Relaxed structures from a DFT study of interstitial S inside the layer in free-standing monolayer 2H-MoS2

They can include metastable forms and reference structures, such as a clean host or a free molecule. Learned potentials proposed many of the starting structures, and made any amorphous part.

A slab (Mo36S73), relaxed in rev-vdW-DF2:
109
Lattice="19.0201 0 0 -9.5101 16.4719 0 0 0 19" pbc="T T F"
S 0.405 2.065 7.715
S 15.439 2.064 7.716
S 7.923 15.083 7.716
S -1.588 4.86 7.771
S -7.68 15.412 7.771
S 4.504 15.412 7.772
S 3.326 1.854 7.985
S 12.519 1.854 7.987
S 1.684 4.699 7.986
S 14.16 4.698 7.987
S -3.202 7.418 8.024
S 0.026 7.418 8.024
S -6.272 12.735 8.024
S 3.096 12.735 8.025
S 6.28 12.659 7.987
S 9.564 12.659 7.987
S -4.658 15.531 8.023
S 1.483 15.531 8.024
S 6.384 1.84 8.096
S 9.461 1.84 8.097
S 4.801 4.603 8.111
S 7.922 4.587 8.145
S 11.043 4.602 8.112
S 6.348 7.313 8.145
S 9.496 7.313 8.145
S 3.2 7.354 8.097
S 12.644 7.354 8.097
S 4.739 10.018 8.098
S 7.922 10.008 8.112
S 11.106 10.018 8.097
S -4.752 10.068 8.079
S -1.588 10.094 8.065
S 1.576 10.068 8.079
S -3.147 12.795 8.064
S -0.028 12.795 8.065
S -1.587 15.548 8.078
S 17.433 0.913 8.223
Mo -1.588 3.014 9.183
Mo -9.279 16.335 9.183
Mo 6.103 16.335 9.184
Mo 1.716 2.821 9.485
Mo 14.129 2.821 9.486
Mo -3.171 5.539 9.508
Mo -0.005 5.539 9.508
Mo 7.922 13.57 9.486
Mo -7.884 13.702 9.508
Mo 4.708 13.702 9.509
Mo -6.301 16.444 9.507
Mo 3.125 16.444 9.508
Mo 4.795 2.743 9.648
Mo 11.05 2.743 9.649
Mo 3.188 5.526 9.649
Mo 12.657 5.526 9.649
Mo -4.765 8.253 9.648
Mo -1.588 8.259 9.611
Mo 1.589 8.253 9.649
Mo 6.315 10.943 9.65
Mo 9.529 10.943 9.649
Mo -6.33 10.964 9.648
Mo -3.168 10.982 9.648
Mo -0.007 10.982 9.649
Mo 3.155 10.964 9.649
Mo -4.737 13.713 9.61
Mo -1.588 13.72 9.648
Mo 1.561 13.713 9.611
Mo -3.153 16.467 9.648
Mo -0.023 16.467 9.648
Mo 7.922 2.745 9.697
Mo 6.345 5.493 9.714
Mo 9.5 5.493 9.714
Mo 4.753 8.234 9.698
Mo 7.922 8.225 9.714
Mo 11.091 8.233 9.698
S -0.046 1.804 10.749
S 15.891 1.804 10.749
S 7.923 15.605 10.749
S -1.588 4.531 11.02
S -7.965 15.577 11.02
S 4.79 15.577 11.021
S 3.143 1.798 11.12
S 12.702 1.798 11.121
S 1.544 4.568 11.12
S 14.301 4.568 11.121
S 6.323 12.846 11.122
S 9.522 12.846 11.121
S 6.332 1.809 11.244
S 9.512 1.809 11.245
S 4.733 4.562 11.241
S 11.112 4.563 11.242
S -3.159 7.293 11.16
S -0.017 7.293 11.16
S 3.148 7.324 11.245
S 12.697 7.325 11.245
S -4.747 10.071 11.226
S -1.588 10.056 11.212
S 1.572 10.071 11.227
S 4.737 10.078 11.246
S 7.922 10.087 11.242
S 11.107 10.078 11.245
S -6.358 12.836 11.159
S -3.18 12.814 11.212
S 0.004 12.814 11.212
S 3.183 12.836 11.161
S -1.588 15.543 11.226
S -4.788 15.556 11.159
S 1.612 15.556 11.16
S 7.922 4.566 11.284
S 6.33 7.323 11.285
S 9.514 7.323 11.285

A slab (Mo81S163), relaxed in r2SCAN+rVV10:
244
Lattice="28.5506 0 0 -14.2753 24.7256 0 0 0 19" pbc="T T F"
S 0.412 2.07 7.643
S 24.964 2.07 7.643
S 12.688 23.332 7.643
S -1.587 4.884 7.721
S -12.425 23.656 7.721
S 9.251 23.656 7.721
S 3.358 1.859 7.938
S 22.018 1.859 7.938
S 1.703 4.726 7.938
S 23.673 4.726 7.938
S 11.033 20.886 7.938
S 14.343 20.886 7.938
S -3.212 7.467 8.011
S 0.037 7.467 8.011
S -11.001 20.958 8.011
S 7.826 20.958 8.011
S -9.376 23.772 8.011
S 6.202 23.772 8.011
S 26.963 0.915 8.149
S 6.444 1.842 8.099
S 18.932 1.842 8.1
S 4.84 4.626 8.091
S 20.536 4.626 8.092
S 3.231 7.407 8.099
S 22.145 7.407 8.1
S -4.784 10.142 8.138
S 1.61 10.142 8.138
S -1.587 10.157 8.11
S 9.475 18.222 8.099
S 12.688 18.219 8.092
S 15.902 18.222 8.1
S -9.471 18.259 8.138
S 6.296 18.259 8.138
S -7.859 21.02 8.11
S 4.685 21.02 8.11
S -6.273 23.796 8.138
S 3.099 23.796 8.138
S 9.56 1.836 8.187
S 12.688 1.835 8.214
S 15.816 1.836 8.187
S 7.979 4.598 8.18
S 11.118 4.588 8.225
S 14.258 4.588 8.225
S 17.398 4.599 8.181
S 9.537 7.338 8.228
S 12.688 7.332 8.244
S 15.839 7.338 8.228
S 6.386 7.358 8.18
S 18.991 7.358 8.181
S 4.784 10.109 8.187
S 7.946 10.082 8.225
S 11.108 10.07 8.244
S 14.269 10.07 8.244
S 17.43 10.082 8.225
S 20.592 10.109 8.187
S -6.353 12.842 8.196
S 3.178 12.842 8.195
S 6.347 12.818 8.214
S 9.517 12.801 8.225
S 12.688 12.796 8.228
S 15.86 12.801 8.225
S 19.029 12.818 8.214
S -3.177 12.858 8.179
S 0.003 12.858 8.178
S 7.912 15.526 8.187
S 11.095 15.515 8.181
S 14.281 15.515 8.181
S 17.464 15.526 8.187
S -7.917 15.551 8.196
S -4.752 15.571 8.201
S -1.587 15.58 8.201
S 1.578 15.572 8.2
S 4.742 15.551 8.196
S -6.314 18.292 8.179
S -3.163 18.309 8.201
S -0.012 18.309 8.201
S 3.14 18.292 8.179
S -4.724 21.046 8.178
S 1.55 21.046 8.179
S -1.587 21.054 8.201
S -3.151 23.804 8.196
S -0.023 23.805 8.196
Mo -1.587 3.016 9.097
Mo -14.043 24.59 9.097
Mo 10.869 24.59 9.097
Mo 1.727 2.829 9.406
Mo 23.649 2.829 9.406
Mo -3.176 5.556 9.448
Mo 0.002 5.556 9.448
Mo 12.688 21.814 9.406
Mo -12.638 21.944 9.448
Mo 9.463 21.944 9.448
Mo -11.049 24.696 9.448
Mo 7.874 24.696 9.448
Mo 4.816 2.75 9.604
Mo 20.56 2.75 9.604
Mo 3.203 5.543 9.604
Mo 22.173 5.543 9.604
Mo -4.777 8.278 9.642
Mo -1.587 8.282 9.596
Mo 1.603 8.278 9.642
Mo -11.081 19.197 9.642
Mo 7.907 19.197 9.642
Mo 11.075 19.178 9.604
Mo 14.301 19.178 9.604
Mo -9.483 21.957 9.596
Mo 6.309 21.957 9.596
Mo -7.891 24.722 9.642
Mo 4.717 24.722 9.642
Mo 7.957 2.75 9.718
Mo 17.42 2.75 9.718
Mo 6.366 5.507 9.71
Mo 19.01 5.507 9.71
Mo 4.773 8.263 9.718
Mo 20.603 8.263 9.718
Mo -6.352 11.005 9.736
Mo -3.175 11.008 9.702
Mo 0.001 11.009 9.702
Mo 3.177 11.005 9.736
Mo -1.587 13.745 9.747
Mo -9.507 16.47 9.736
Mo 6.332 16.47 9.736
Mo 9.505 16.458 9.718
Mo 12.688 16.457 9.71
Mo 15.871 16.458 9.718
Mo -7.915 19.219 9.702
Mo -4.751 19.226 9.747
Mo 1.577 19.226 9.747
Mo 4.741 19.219 9.702
Mo -6.327 21.969 9.702
Mo 3.153 21.969 9.702
Mo -4.742 24.722 9.736
Mo 1.568 24.722 9.736
Mo 11.11 2.748 9.771
Mo 14.266 2.748 9.771
Mo 9.527 5.499 9.772
Mo 12.688 5.497 9.793
Mo 15.85 5.499 9.773
Mo 7.939 8.248 9.772
Mo 11.105 8.243 9.8
Mo 14.271 8.243 9.8
Mo 17.437 8.248 9.773
Mo 6.349 10.995 9.771
Mo 9.518 10.987 9.793
Mo 12.688 10.985 9.8
Mo 15.858 10.987 9.793
Mo 19.027 10.995 9.771
Mo -7.93 13.737 9.764
Mo -4.759 13.743 9.753
Mo 1.585 13.743 9.753
Mo 4.756 13.737 9.764
Mo 7.927 13.728 9.771
Mo 11.101 13.724 9.773
Mo 14.276 13.724 9.773
Mo 17.45 13.728 9.771
Mo -6.339 16.48 9.753
Mo -3.171 16.484 9.762
Mo -0.003 16.484 9.762
Mo 3.165 16.48 9.753
Mo -1.587 19.228 9.762
Mo -3.167 21.974 9.753
Mo -0.007 21.974 9.753
Mo -1.587 24.723 9.764
S -0.036 1.811 10.654
S 25.412 1.811 10.654
S 12.688 23.85 10.654
S -1.587 4.532 10.928
S -12.731 23.833 10.928
S 9.556 23.832 10.928
S 3.144 1.804 11.04
S 22.233 1.804 11.04
S 1.548 4.568 11.04
S 23.829 4.568 11.04
S 11.092 21.099 11.04
S 14.284 21.099 11.04
S -3.16 7.287 11.113
S -0.014 7.287 11.113
S -11.131 21.093 11.113
S 7.957 21.093 11.113
S -9.558 23.817 11.113
S 6.384 23.817 11.113
S 6.328 1.817 11.216
S 19.048 1.817 11.217
S 4.731 4.563 11.192
S 20.645 4.563 11.193
S 3.152 7.319 11.216
S 22.225 7.319 11.216
S -1.587 10.044 11.225
S 9.512 18.335 11.216
S 12.688 18.345 11.193
S 15.865 18.335 11.216
S -7.956 21.076 11.225
S 4.782 21.076 11.225
S 9.507 1.823 11.302
S 12.688 1.824 11.329
S 15.869 1.823 11.302
S 7.915 4.57 11.292
S 11.097 4.572 11.338
S 14.279 4.572 11.339
S 17.461 4.569 11.293
S 6.329 7.317 11.292
S 9.508 7.321 11.341
S 15.868 7.321 11.341
S 19.048 7.317 11.293
S -4.747 10.058 11.253
S 1.573 10.058 11.253
S 4.746 10.069 11.302
S 7.922 10.072 11.338
S 17.454 10.072 11.339
S 20.63 10.069 11.302
S -6.339 12.817 11.312
S -3.17 12.808 11.293
S -0.005 12.808 11.293
S 3.165 12.817 11.311
S 6.338 12.823 11.329
S 9.513 12.827 11.338
S 12.688 12.829 11.341
S 15.863 12.827 11.339
S 19.038 12.823 11.329
S -7.931 15.575 11.312
S -4.759 15.568 11.316
S -1.587 15.564 11.317
S 1.585 15.568 11.316
S 4.756 15.575 11.312
S 7.927 15.579 11.302
S 11.102 15.584 11.292
S 14.275 15.584 11.292
S 17.449 15.579 11.302
S -9.525 18.333 11.253
S -6.354 18.324 11.293
S -3.176 18.316 11.317
S 0.002 18.316 11.317
S 3.18 18.324 11.293
S 6.351 18.333 11.253
S -4.772 21.065 11.293
S -1.587 21.061 11.316
S 1.597 21.065 11.293
S -6.365 23.806 11.253
S -3.179 23.805 11.312
S 0.005 23.805 11.312
S 3.19 23.806 11.253
S 12.688 7.323 11.357
S 11.1 10.074 11.357
S 14.277 10.074 11.357

A slab (Mo36S73, charge -1, net moment 3 μB), relaxed in rev-vdW-DF2:
109
Lattice="19.0201 0 0 -9.5101 16.4719 0 0 0 19" pbc="T T F"
S 15.659 2.36 7.521
S 8.29 15.132 7.523
S 0.186 1.935 7.68
S -1.573 4.809 7.768
S -7.715 15.451 7.771
S 3.265 1.836 7.87
S 1.638 4.653 7.869
S 14.202 4.665 7.936
S -3.19 7.403 7.938
S 0.018 7.409 7.927
S 9.556 12.714 7.937
S -6.279 12.754 7.939
S -4.669 15.528 7.929
S 6.385 1.831 7.973
S 9.512 1.82 8.026
S 12.624 1.762 8.037
S 4.793 4.597 7.96
S 7.939 4.579 8.009
S 11.081 4.57 8.018
S 6.35 7.331 8.009
S 9.507 7.319 8.02
S 12.664 7.345 7.993
S 3.194 7.359 7.972
S 11.108 10.041 7.993
S -4.746 10.071 7.984
S -1.58 10.098 7.98
S 1.585 10.092 8
S 4.748 10.073 8.026
S 7.914 10.057 8.018
S -3.14 12.8 7.98
S 0.003 12.813 8.024
S 6.253 12.798 8.037
S -1.563 15.544 8
S 3.143 12.807 8.068
S 1.568 15.536 8.068
S 4.732 15.543 8.187
S 17.033 0.68 8.456
Mo -1.615 2.949 9.209
Mo -9.346 16.343 9.213
Mo 1.636 2.774 9.367
Mo 0.012 5.54 9.43
Mo -6.29 16.457 9.433
Mo 4.773 2.747 9.505
Mo 14.239 2.804 9.466
Mo 3.18 5.505 9.504
Mo -3.161 5.553 9.457
Mo 1.588 8.248 9.539
Mo -1.586 8.259 9.522
Mo -7.866 13.704 9.459
Mo -4.734 13.714 9.523
Mo 7.963 13.676 9.467
Mo -3.157 16.468 9.541
Mo 7.926 2.748 9.576
Mo 11.085 2.744 9.594
Mo 6.345 5.494 9.563
Mo 9.508 5.493 9.587
Mo 12.668 5.53 9.562
Mo 4.758 8.235 9.575
Mo 7.926 8.234 9.587
Mo 11.099 8.239 9.58
Mo -4.757 8.254 9.552
Mo -6.325 10.971 9.552
Mo -3.167 10.983 9.558
Mo -0.011 10.977 9.578
Mo 3.146 10.957 9.602
Mo 6.334 10.973 9.593
Mo 9.537 10.952 9.561
Mo -1.594 13.719 9.578
Mo 1.545 13.703 9.634
Mo -0.032 16.463 9.602
Mo 4.681 13.683 9.688
Mo 3.095 16.429 9.688
Mo 6.029 16.293 9.99
S -0.06 1.797 10.759
S 3.128 1.826 11
S 15.903 1.968 10.971
S 1.56 4.542 10.999
S -1.563 4.576 10.963
S 8.071 15.535 10.974
S -7.911 15.575 10.968
S 6.315 1.829 11.111
S 12.711 1.877 11.14
S 4.733 4.563 11.091
S 7.915 4.577 11.146
S 11.104 4.587 11.148
S 14.297 4.603 11.058
S -3.155 7.318 11.087
S -0.004 7.3 11.067
S 3.156 7.299 11.11
S 6.336 7.312 11.145
S 12.693 7.335 11.141
S -1.597 10.049 11.128
S 1.558 10.031 11.148
S -4.748 10.07 11.129
S 7.939 10.069 11.148
S 11.113 10.071 11.141
S -6.335 12.825 11.088
S -3.19 12.809 11.128
S 6.395 12.815 11.141
S 9.549 12.826 11.059
S -4.774 15.563 11.069
S -1.628 15.55 11.149
S 9.494 1.837 11.161
S 9.514 7.323 11.154
S 4.753 10.049 11.16
S 3.099 12.732 11.212
S -0.047 12.784 11.173
S 1.481 15.534 11.212
S 4.462 15.388 11.479

A slab (Mo81S163, charge -1, net moment 3 μB), relaxed in r2SCAN+rVV10:
244
Lattice="28.5506 0 0 -14.2753 24.7256 0 0 0 19" pbc="T T F"
S 25.182 2.33 7.546
S 13.025 23.396 7.548
S 0.186 1.936 7.659
S 3.273 1.832 7.841
S 1.637 4.664 7.84
S -1.583 4.825 7.755
S -12.473 23.689 7.758
S 6.407 1.829 7.942
S 4.805 4.605 7.924
S 23.715 4.683 7.938
S -3.205 7.435 7.936
S 0.017 7.438 7.907
S 3.201 7.38 7.94
S 14.327 20.946 7.938
S -11.025 20.981 7.938
S -9.41 23.768 7.91
S 9.551 1.831 8.004
S 12.701 1.831 8.04
S 22.131 1.767 8.047
S 7.965 4.59 7.986
S 11.122 4.584 8.029
S 20.586 4.58 8.036
S 6.371 7.35 7.985
S 9.536 7.337 8.024
S 22.171 7.377 8.008
S -4.778 10.123 8.012
S -1.592 10.139 7.979
S 1.598 10.13 7.979
S 4.775 10.103 8.002
S 7.945 10.087 8.028
S 20.605 10.095 8.045
S -6.35 12.836 8.042
S 3.176 12.844 8.023
S 6.35 12.831 8.039
S -3.178 12.851 8.025
S 0 12.853 8.017
S 17.459 15.545 8.045
S -7.92 15.556 8.043
S -4.754 15.571 8.039
S -1.587 15.579 8.037
S 1.581 15.577 8.041
S 4.75 15.568 8.048
S -9.483 18.274 8.013
S -6.322 18.296 8.026
S -3.163 18.309 8.038
S -0.004 18.313 8.048
S 12.673 18.286 8.035
S 15.888 18.26 8.009
S -7.876 21.025 7.981
S -4.73 21.046 8.018
S 11.011 21.031 8.047
S -1.58 21.054 8.042
S -6.289 23.792 7.981
S -3.15 23.802 8.025
S -0.005 23.803 8.049
S 15.854 1.829 8.059
S 19.003 1.819 8.062
S 14.28 4.581 8.054
S 17.435 4.579 8.059
S 12.698 7.331 8.051
S 15.859 7.33 8.061
S 19.018 7.336 8.052
S 11.112 10.079 8.05
S 14.278 10.075 8.062
S 17.443 10.077 8.062
S 9.521 12.823 8.053
S 12.691 12.817 8.06
S 15.862 12.815 8.062
S 19.033 12.82 8.056
S 14.276 15.55 8.051
S 7.925 15.563 8.058
S 11.097 15.557 8.058
S 3.156 18.308 8.058
S 6.315 18.296 8.063
S 9.491 18.295 8.062
S 4.726 21.044 8.075
S 7.878 21.033 8.094
S 1.572 21.052 8.058
S 3.141 23.794 8.064
S 6.293 23.779 8.094
S 9.469 23.782 8.193
S 26.595 0.699 8.479
Mo -1.612 2.964 9.188
Mo -14.097 24.593 9.193
Mo 1.644 2.78 9.326
Mo -3.168 5.577 9.437
Mo 0.014 5.562 9.393
Mo -12.615 21.942 9.44
Mo -11.036 24.704 9.396
Mo 4.788 2.749 9.456
Mo 7.946 2.75 9.534
Mo 23.754 2.821 9.453
Mo 3.188 5.519 9.455
Mo 6.357 5.502 9.52
Mo -4.768 8.284 9.548
Mo -1.584 8.289 9.498
Mo 1.601 8.277 9.499
Mo 4.768 8.254 9.532
Mo -11.071 19.202 9.549
Mo 12.733 21.91 9.455
Mo -9.474 21.956 9.5
Mo -7.892 24.721 9.502
Mo 9.532 -0.002 9.562
Mo 12.685 -0.002 9.596
Mo 11.108 2.749 9.582
Mo 14.27 2.748 9.608
Mo 17.432 2.749 9.618
Mo 20.598 2.748 9.599
Mo 9.523 5.498 9.57
Mo 12.69 5.497 9.602
Mo 15.856 5.498 9.615
Mo 19.023 5.503 9.605
Mo 22.185 5.547 9.555
Mo 7.936 8.246 9.569
Mo 11.106 8.243 9.599
Mo 14.275 8.244 9.616
Mo 17.443 8.247 9.616
Mo 20.61 8.265 9.596
Mo -6.349 11.008 9.594
Mo -3.173 11.015 9.565
Mo 0.003 11.012 9.551
Mo 3.177 11.003 9.56
Mo 6.348 10.992 9.58
Mo 9.519 10.988 9.601
Mo 12.69 10.988 9.615
Mo 15.861 10.989 9.62
Mo 19.031 10.996 9.614
Mo -7.927 13.739 9.607
Mo -4.757 13.745 9.596
Mo -1.587 13.747 9.586
Mo 1.584 13.742 9.586
Mo 4.755 13.734 9.595
Mo 7.929 13.731 9.607
Mo 11.103 13.731 9.615
Mo 14.278 13.73 9.616
Mo 17.452 13.731 9.614
Mo -9.503 16.471 9.594
Mo -6.336 16.48 9.596
Mo -3.171 16.484 9.598
Mo -0.006 16.482 9.602
Mo 3.16 16.475 9.608
Mo 6.328 16.466 9.614
Mo 9.511 16.47 9.617
Mo 12.691 16.471 9.604
Mo 15.876 16.465 9.595
Mo -7.909 19.218 9.567
Mo -4.75 19.225 9.587
Mo -1.59 19.226 9.602
Mo 1.569 19.221 9.615
Mo 4.729 19.21 9.625
Mo 7.893 19.189 9.627
Mo 11.093 19.212 9.599
Mo 14.31 19.188 9.554
Mo -6.323 21.97 9.552
Mo -3.168 21.974 9.587
Mo -0.014 21.972 9.609
Mo 3.139 21.963 9.626
Mo 1.562 24.72 9.615
Mo 4.703 24.714 9.628
Mo 6.286 21.945 9.651
Mo 9.433 21.92 9.684
Mo 7.838 24.682 9.684
Mo 10.783 24.541 9.973
S -0.04 1.809 10.72
S 3.145 1.83 10.943
S 25.429 1.981 10.931
S -1.557 4.602 10.922
S 1.57 4.556 10.941
S -12.652 23.823 10.927
S 12.844 23.78 10.934
S 4.74 4.569 11.029
S 23.825 4.623 11.031
S 0.01 7.326 11.018
S 14.329 21.069 11.032
S -9.511 23.818 11.021
S 6.33 1.832 11.053
S 9.504 1.833 11.116
S 22.236 1.88 11.121
S 7.915 4.575 11.097
S 11.091 4.578 11.141
S 20.633 4.596 11.14
S -3.151 7.343 11.055
S 3.165 7.313 11.052
S 6.333 7.315 11.096
S 9.506 7.32 11.136
S 22.22 7.353 11.127
S -4.747 10.086 11.128
S -1.577 10.075 11.097
S 1.587 10.069 11.095
S 4.753 10.062 11.114
S 7.923 10.064 11.14
S -3.167 12.823 11.142
S -0.001 12.815 11.133
S 3.166 12.81 11.139
S -9.5 18.319 11.129
S -6.339 18.318 11.143
S 12.71 18.318 11.139
S 15.89 18.314 11.127
S -11.078 21.072 11.057
S -7.924 21.069 11.099
S -4.763 21.064 11.134
S 11.159 21.064 11.122
S -6.347 23.813 11.097
S -3.184 23.81 11.14
S 12.675 1.832 11.153
S 15.846 1.832 11.17
S 19.021 1.839 11.171
S 14.266 4.58 11.166
S 17.445 4.585 11.169
S 12.682 7.324 11.162
S 15.859 7.328 11.173
S 19.039 7.333 11.162
S 11.098 10.068 11.162
S 14.273 10.072 11.174
S 17.449 10.076 11.174
S 20.626 10.085 11.16
S -6.337 12.827 11.159
S 6.338 12.808 11.151
S 9.513 12.813 11.165
S 12.689 12.818 11.172
S 15.864 12.821 11.174
S 19.04 12.824 11.17
S 4.743 15.549 11.164
S -7.921 15.571 11.159
S -4.755 15.57 11.156
S -1.59 15.564 11.154
S 1.575 15.556 11.157
S 7.923 15.554 11.169
S 11.107 15.563 11.168
S 14.284 15.569 11.162
S 17.46 15.568 11.16
S -3.177 18.314 11.155
S -0.016 18.306 11.165
S 3.146 18.295 11.175
S 6.312 18.279 11.181
S 9.517 18.301 11.17
S 1.555 21.049 11.175
S 4.705 21.031 11.195
S 7.855 20.98 11.209
S -1.601 21.058 11.158
S -0.024 23.806 11.165
S 3.125 23.8 11.182
S 6.235 23.786 11.209
S 9.216 23.636 11.454

A slab (Mo36S73, charge -2, net moment 2 μB), relaxed in r2SCAN+rVV10:
109
Lattice="19.0338 0 0 -9.5169 16.4837 0 0 0 19" pbc="T T F"
S 7.941 14.504 7.366
S 7.934 16.409 7.916
S 0.075 2.098 8.343
S 15.786 2.088 8.347
S 6.214 12.584 8.303
S 9.646 12.581 8.307
S -7.915 15.584 8.308
S 4.738 15.587 8.305
S 3.184 1.901 8.434
S 12.674 1.9 8.433
S -6.296 12.789 8.383
S -3.16 12.826 8.438
S -0.016 12.826 8.437
S 3.122 12.79 8.382
S -4.741 15.589 8.403
S -1.588 15.59 8.439
S 1.565 15.59 8.403
S 6.347 1.866 8.468
S 9.51 1.866 8.467
S 4.758 4.613 8.512
S 7.929 4.599 8.518
S 11.1 4.613 8.512
S -1.587 4.712 8.462
S 1.604 4.685 8.487
S 14.256 4.681 8.486
S 3.165 7.342 8.515
S 6.337 7.31 8.527
S 9.522 7.31 8.527
S 12.695 7.34 8.515
S -3.174 7.381 8.502
S -0.001 7.381 8.502
S 4.713 9.998 8.464
S 7.929 9.985 8.471
S 11.147 9.996 8.465
S -4.742 10.071 8.475
S -1.587 10.091 8.48
S 1.567 10.072 8.474
Mo 7.929 13.469 9.676
Mo 0.044 0.2 9.767
Mo 15.82 0.185 9.767
Mo 4.767 13.712 9.85
Mo 3.16 0.018 9.92
Mo 12.699 0.019 9.919
Mo -1.587 2.844 9.945
Mo 11.093 13.706 9.852
Mo 6.338 0.016 9.99
Mo 9.52 0.016 9.99
Mo 1.596 2.836 10.001
Mo 4.755 2.759 10.027
Mo 7.929 2.751 10.042
Mo 11.103 2.758 10.026
Mo 14.263 2.832 10
Mo -3.177 5.558 10.05
Mo 6.3 10.927 9.986
Mo 9.558 10.923 9.988
Mo -6.334 10.997 10.001
Mo -3.17 11.019 10.022
Mo -0.004 11.019 10.022
Mo 3.16 10.998 10
Mo -4.762 13.753 9.96
Mo -1.588 13.758 9.993
Mo 1.587 13.753 9.959
Mo 3.17 5.53 10.074
Mo 6.34 5.495 10.08
Mo 9.518 5.495 10.08
Mo 12.69 5.527 10.073
Mo 0.002 5.559 10.05
Mo 4.741 8.233 10.072
Mo 7.929 8.218 10.071
Mo 11.118 8.231 10.072
Mo -4.755 8.271 10.063
Mo -1.587 8.285 10.058
Mo 1.58 8.272 10.063
S 7.936 15.498 11.036
S 6.364 12.844 11.405
S 9.495 12.841 11.406
S -8.02 15.588 11.38
S 4.844 15.588 11.379
S 3.145 1.811 11.531
S 12.713 1.81 11.531
S 15.88 1.849 11.474
S -0.019 1.857 11.479
S -6.39 12.877 11.487
S -3.19 12.869 11.546
S 0.015 12.869 11.546
S 3.217 12.878 11.484
S -4.804 15.585 11.507
S -1.588 15.586 11.545
S 1.628 15.585 11.506
S 6.332 1.818 11.575
S 9.526 1.818 11.575
S -1.588 4.605 11.574
S 1.574 4.609 11.61
S 4.747 4.565 11.617
S 7.929 4.562 11.624
S 11.112 4.564 11.617
S 14.286 4.605 11.608
S 6.336 7.326 11.633
S 9.522 7.326 11.633
S 12.703 7.349 11.634
S -3.168 7.371 11.62
S -0.006 7.372 11.62
S 3.157 7.351 11.634
S -4.76 10.126 11.587
S -1.587 10.13 11.593
S 1.586 10.128 11.587
S 4.735 10.095 11.586
S 7.928 10.089 11.571
S 11.124 10.093 11.588

A slab (Mo36S73, charge -2, net moment 2 μB), relaxed in rev-vdW-DF2:
109
Lattice="19.0201 0 0 -9.5101 16.4719 0 0 0 19" pbc="T T F"
S 7.928 14.457 7.342
S 7.925 16.377 7.914
S 0.077 2.059 8.342
S 15.774 2.058 8.343
S 6.212 12.555 8.303
S 9.638 12.554 8.303
S -7.899 15.551 8.3
S 4.729 15.552 8.301
S 3.186 1.875 8.431
S 12.664 1.875 8.431
S -6.291 12.756 8.38
S -3.156 12.792 8.437
S -0.014 12.792 8.437
S 3.122 12.757 8.38
S -4.732 15.553 8.401
S -1.585 15.554 8.438
S 1.563 15.554 8.402
S 6.345 1.841 8.466
S 9.505 1.841 8.466
S 4.757 4.586 8.512
S 7.925 4.573 8.52
S 11.094 4.586 8.513
S 14.247 4.65 8.485
S -1.585 4.677 8.458
S 1.604 4.65 8.485
S -3.171 7.347 8.5
S 0.002 7.348 8.5
S 3.165 7.311 8.514
S 6.335 7.284 8.527
S 9.516 7.284 8.527
S 12.686 7.311 8.514
S -4.739 10.039 8.475
S 1.57 10.039 8.475
S 4.714 9.968 8.462
S 7.925 9.957 8.47
S 11.137 9.968 8.462
S -1.585 10.057 8.48
Mo 7.926 13.459 9.686
Mo 0.044 0.154 9.776
Mo 15.808 0.152 9.776
Mo 4.766 13.683 9.86
Mo 11.085 13.682 9.86
Mo -6.348 16.467 9.929
Mo 3.178 16.468 9.93
Mo 4.754 2.73 10.038
Mo 11.096 2.73 10.038
Mo -1.585 2.805 9.953
Mo 1.596 2.8 10.011
Mo 14.254 2.799 10.011
Mo 6.3 10.9 9.999
Mo 9.55 10.9 9.999
Mo -6.334 10.969 10.011
Mo -3.168 10.988 10.033
Mo -0.001 10.988 10.033
Mo 3.164 10.969 10.011
Mo -4.758 13.718 9.97
Mo -1.585 13.722 10.005
Mo 1.589 13.718 9.97
Mo -3.174 16.466 10.002
Mo 0.004 16.466 10.002
Mo 7.925 2.723 10.054
Mo -3.173 5.526 10.06
Mo 0.004 5.526 10.06
Mo 3.168 5.501 10.085
Mo 6.337 5.47 10.093
Mo 9.514 5.47 10.093
Mo 12.683 5.501 10.085
Mo -4.751 8.237 10.074
Mo -1.585 8.248 10.069
Mo 1.582 8.237 10.074
Mo 4.74 8.203 10.084
Mo 7.925 8.191 10.084
Mo 11.11 8.203 10.084
S 7.926 15.467 11.078
S 6.367 12.82 11.427
S 9.484 12.819 11.427
S -8.009 15.552 11.402
S 4.839 15.553 11.403
S -0.019 1.817 11.498
S 15.87 1.816 11.497
S -6.389 12.847 11.509
S 3.219 12.847 11.509
S -4.798 15.549 11.53
S 1.628 15.549 11.531
S 3.146 1.783 11.555
S 6.329 1.793 11.6
S 9.521 1.793 11.6
S 12.705 1.783 11.556
S 4.744 4.537 11.64
S 7.925 4.535 11.647
S 11.106 4.537 11.64
S -1.585 4.568 11.595
S 1.572 4.574 11.631
S 14.278 4.574 11.632
S -3.165 7.337 11.643
S -0.005 7.337 11.643
S -4.758 10.095 11.608
S -1.585 10.095 11.613
S 1.589 10.095 11.608
S 4.737 10.067 11.611
S 7.925 10.063 11.597
S 11.114 10.067 11.611
S -3.187 12.835 11.569
S 0.018 12.835 11.569
S -1.585 15.55 11.568
S 3.157 7.32 11.658
S 6.334 7.3 11.658
S 9.517 7.3 11.658
S 12.694 7.32 11.658
